Relaxed structures: Zn0.3125Cd0.6875Se/Zn0.25Cd0.75S0.875Se0.125 on InP(001)

Each layer is strained to the substrate's lattice, and an alloy is one quasirandom cell.

A superlattice of the two layers (Cd33S21Se27Zn15), relaxed in r2SCAN:
96
Lattice="8.3226 0 0 0 8.3226 0 0 0 35.0309" pbc="T T T"
Zn 8.258 0.012 0.73
Cd 4.209 4.121 0.693
Zn 8.243 4.155 0.712
Zn 4.206 0.056 0.752
Se 2.068 8.311 1.992
Se 1.96 4.184 2.057
Se 6.238 0.099 2.178
Se 6.334 4.063 2.253
Cd 2.058 2.067 3.62
Zn 6.267 2.059 3.676
Cd 2.061 6.269 3.651
Cd 6.247 6.263 3.72
Se 4.25 2.082 5.108
Se 8.232 2.069 5.152
Se 0.027 6.238 5.307
Se 4.122 6.24 5.283
Cd 0.021 0.046 6.834
Cd 4.129 0.06 6.821
Cd 0.025 4.1 6.843
Cd 4.132 4.101 6.827
Se 6.239 0.005 8.387
Se 6.237 4.163 8.407
Se 2.07 0.116 8.492
Se 2.082 4.035 8.515
Zn 2.058 2.061 9.999
Cd 6.271 2.074 9.999
Cd 2.059 6.247 9.992
Cd 6.273 6.256 9.996
Se 4.058 1.993 11.426
Se 0.109 2.094 11.518
Se 4.175 6.338 11.572
Se 8.318 6.236 11.66
Zn 0.014 0.049 12.926
Zn 4.167 0.054 12.922
Zn 0.018 4.121 12.96
Cd 4.174 4.115 12.993
Se 2.092 0.037 14.255
Se 6.25 0.148 14.286
Se 6.382 4.034 14.45
Se 1.967 4.142 14.424
Cd 6.287 6.306 15.816
Zn 6.282 2.035 15.895
Cd 2.049 6.311 15.896
Cd 2.059 2.026 15.991
Se 4.312 2.073 17.375
Se 4.189 6.249 17.406
Se 8.185 1.923 17.457
Se 8.305 6.377 17.508
Cd 8.296 4.139 18.882
Cd 4.23 4.165 19.007
Cd 4.226 8.317 19.024
Zn 8.286 8.311 19.005
S 1.951 0.032 20.257
S 2.058 4.132 20.33
S 6.403 8.22 20.417
S 6.314 4.275 20.47
Cd 1.936 6.26 21.722
Zn 6.39 6.251 21.748
Cd 1.987 2.062 21.803
Cd 6.325 2.081 21.784
Se 4.265 6.244 22.994
S 4.163 2.101 23.106
S 8.208 6.234 23.264
S 8.309 2.094 23.37
Cd 4.232 0.032 24.54
Zn 8.239 8.306 24.508
Cd 4.161 4.152 24.595
Zn 8.293 4.18 24.573
S 6.369 0.01 25.905
S 1.935 4.159 25.895
S 6.366 4.155 25.921
Se 1.959 8.322 25.873
Cd 2.007 2.118 27.446
Cd 6.308 2.073 27.393
Cd 2.022 6.199 27.417
Cd 6.313 6.252 27.365
S 4.179 2.096 28.807
S 4.181 6.222 28.756
S 8.312 6.335 28.935
S 8.293 1.974 28.981
Cd 4.184 8.293 30.241
Zn 8.306 8.295 30.242
Cd 4.203 4.187 30.281
Cd 8.302 4.172 30.291
S 1.953 8.31 31.522
S 6.38 8.199 31.602
S 2.09 4.158 31.695
S 6.254 4.273 31.789
Cd 6.286 2.016 33.013
Zn 6.358 6.291 33.013
Cd 2.024 2.015 33.056
Cd 1.966 6.29 33.079
S 4.17 1.94 34.412
Se 4.293 6.384 34.355
S 8.17 6.256 34.521
S 8.296 2.075 34.565
